Relaxed crystal structures

Hg2SiO4 (Fddd), relaxed in r2SCAN+D4:
{"group": "Fddd", "origin": 2, "cell": {"a": 6.522, "b": 10.697, "c": 11.229}, "sites": [["Hg", "16f", 0.125, 0.4447, 0.125], ["Si", "8a", 0.125, 0.125, 0.125], ["O", "32h", 0.0142, 0.2806, 0.4562]]}

Hg2SiO4 (Pbcn), relaxed in r2SCAN+D4:
{"group": "Pbcn", "cell": {"a": 8.593, "b": 6.82, "c": 7.026}, "sites": [["Hg", "8d", 0.1705, 0.1234, 0.09], ["Si", "4c", 0, 0.6462, 0.25], ["O", "8d", 0.0147, 0.2149, 0.5605], ["O", "8d", 0.1589, 0.486, 0.7576]]}
